Relaxed surfaces of TaC (Fm-3m)

Miller indices refer to the conventional cell with roughly a = 4.5 Å. A slab's termination, or an adsorbate's site, needn't be the most stable one. Unless it was free, the lattice is the bulk crystal's, which may come from another functional.

A (100) slab with O added as an adsorbate (C16OTa16), relaxed in r2SCAN with the first 16 atoms held:
33
Lattice="6.3104 0 0 0 6.3104 0 0 0 21.5932" pbc="T T F"
C 1.578 1.578 6.149
C 4.733 1.578 6.149
C 1.578 4.733 6.149
C 4.733 4.733 6.149
Ta 0 0 6.341
Ta 3.155 0 6.341
Ta 0 3.155 6.341
Ta 3.155 3.155 6.341
C 0 0 8.377
C 3.155 0 8.377
C 0 3.155 8.377
C 3.155 3.155 8.377
Ta 1.578 1.578 8.513
Ta 4.733 1.578 8.513
Ta 1.578 4.733 8.513
Ta 4.733 4.733 8.513
Ta 0.05 0.05 10.608
Ta 3.105 0.05 10.608
Ta 0.05 3.105 10.608
Ta 3.105 3.105 10.608
C 1.578 1.578 10.738
C 4.733 1.578 10.722
C 1.578 4.733 10.722
C 4.733 4.733 10.714
Ta 4.733 4.733 12.74
Ta 4.733 1.578 12.78
Ta 1.578 4.733 12.78
C 3.167 3.167 12.923
C 6.298 3.167 12.923
C 3.167 6.298 12.923
C 6.298 6.298 12.923
Ta 1.578 1.578 13.382
O 1.578 1.578 15.106
